Relaxed structures from a DFT study of perovskite SrTiO3 with 1 Y for Ti and 1 F for O in 4 formula units; lowest arrangement found, stress-free

They can include metastable forms, forms that only their symmetry keeps from distorting, and reference structures, such as a clean host or a free molecule. Many lattices were held, and may come from another functional. Learned potentials proposed many of the starting structures, and made any amorphous part.

A crystal, started in the perovskite structure (1 F, 11 O, 4 Sr, 3 Ti and 1 Y atoms), loosely relaxed in PBEsol with the lattice free:
20
Lattice="3.9261 4.0077 0.007 3.9169 -3.9984 0.0052 -0.0123 -0.0018 -8.1203" pbc="T T T"
O 6.014 -1.794 -8.003
Sr 3.979 -0.158 -8.013
O 5.668 1.827 -7.965
Sr 3.96 3.945 -8.03
O 3.914 -1.993 -6.191
O 1.954 0.027 -6.236
Ti 2.005 1.906 -6.205
Ti 5.888 1.866 -6.082
O 5.887 -0.004 -5.905
O 3.9 1.98 -5.899
Sr 3.866 -0.088 -4.291
O 2.071 -1.837 -4.187
Sr 3.947 3.96 -4.238
O 1.829 1.833 -4.016
F 5.308 -0.053 -2.209
Ti 2.004 1.864 -2.155
O 3.733 2.655 -2.11
Y 1.946 -1.943 -2.028
O 2.487 0.145 -1.867
O 4.08 -2.324 -1.731

A crystal, started in the perovskite structure (1 F, 11 O, 4 Sr, 3 Ti and 1 Y atoms), relaxed in PBEsol with the lattice free:
20
Lattice="3.9292 3.9963 -0.013 3.9464 -4.0134 0.0168 -0.0038 0.0299 -8.0813" pbc="T T T"
Sr 7.853 0.012 -8.038
O 5.908 1.646 -8.046
Sr 4.037 -0.052 -7.942
O 1.959 -0.075 -6.36
O 4.001 -2.008 -6.196
Ti 1.955 -1.94 -6.157
O 3.967 1.865 -6.145
Ti 5.921 -1.969 -6.02
O 5.99 -0.11 -5.952
O 2.08 -1.897 -4.264
Sr 3.893 0.008 -4.285
Sr 3.951 -3.945 -4.182
O 1.997 1.737 -4.216
F 5.436 -0.115 -2.363
O 3.806 2.585 -2.197
O 4.148 -2.464 -2.079
Y 2.004 -1.952 -2.083
O 2.594 0.109 -1.898
Ti 2.067 1.847 -1.946
O 5.99 -1.846 -0.091

A crystal, started in the perovskite structure (1 F, 11 O, 4 Sr, 3 Ti and 1 Y atoms), relaxed in r2SCAN+rVV10 with the lattice free:
20
Lattice="3.9326 3.9972 -0.0091 3.9441 -4.0087 0.0154 -0.0064 0.0244 -8.1163" pbc="T T T"
Sr 7.864 0.008 -8.066
O 5.91 1.699 -8.076
Sr 4.027 -0.049 -7.988
O 1.951 -0.073 -6.34
Ti 1.967 -1.951 -6.18
O 3.993 -1.998 -6.207
O 3.963 1.863 -6.178
Ti 1.989 2.037 -6.065
O 5.997 -0.105 -6.022
O 2.042 -1.946 -4.283
Sr 3.919 -0.002 -4.295
Sr 3.957 -3.96 -4.213
O 2.003 1.794 -4.233
F 5.417 -0.119 -2.307
O 3.802 2.591 -2.187
O 4.147 -2.466 -2.105
Y 2.002 -1.954 -2.096
O 2.6 0.113 -1.952
Ti 2.064 1.848 -1.961
O 5.976 -1.886 -0.093

A crystal, started in the perovskite structure (1 F, 11 O, 4 Sr, 3 Ti and 1 Y atoms), relaxed in LDA with the lattice free:
20
Lattice="3.8946 3.9446 -0.0119 3.9048 -3.9548 0.0202 -0.0084 0.0321 -8.0039" pbc="T T T"
Sr 7.779 0.016 -7.956
O 5.846 1.638 -7.967
Sr 3.991 -0.046 -7.873
O 1.928 -0.054 -6.28
O 3.949 -1.96 -6.126
Ti 1.944 -1.927 -6.094
O 3.922 1.846 -6.085
Ti 1.966 2.01 -5.992
O 5.934 -0.084 -5.906
Sr 3.917 -3.896 -4.151
O 2.041 -1.883 -4.217
Sr 3.863 0.001 -4.241
O 1.979 1.744 -4.158
F 5.353 -0.118 -2.308
O 3.768 2.58 -2.166
O 4.102 -2.443 -2.057
Y 1.978 -1.928 -2.062
O 2.594 0.11 -1.903
Ti 2.046 1.829 -1.948
O 5.926 -1.829 -0.078

A crystal, started in the perovskite structure (1 F, 11 O, 4 Sr, 3 Ti and 1 Y atoms), loosely relaxed in PBEsol with the lattice free:
20
Lattice="3.9986 3.9892 0.0084 4.0067 -3.9974 -0.0235 0.0151 -0.0318 -8.0333" pbc="T T T"
Sr 3.938 -3.88 -8.053
O 5.827 1.639 -7.87
F 2.368 2.14 -7.949
O 4.105 -2.004 -6.332
O 1.976 -0.039 -6.247
Ti 5.861 2.065 -6.048
Ti 5.89 -1.971 -5.948
O 6.039 -0.136 -5.823
O 4.009 1.925 -5.776
O 2.334 -1.897 -4.21
O 5.703 -2.254 -4.08
Sr 7.913 -0.058 -4.113
Sr 4.004 -0.041 -4.114
O 3.85 1.631 -2.282
Ti 5.961 -2.045 -2.206
O 6.33 -0.188 -2.213
Y 5.981 1.981 -2.026
O 4.159 -1.729 -1.697
O 1.736 0.127 -1.662
Sr 3.862 0.069 -0.015
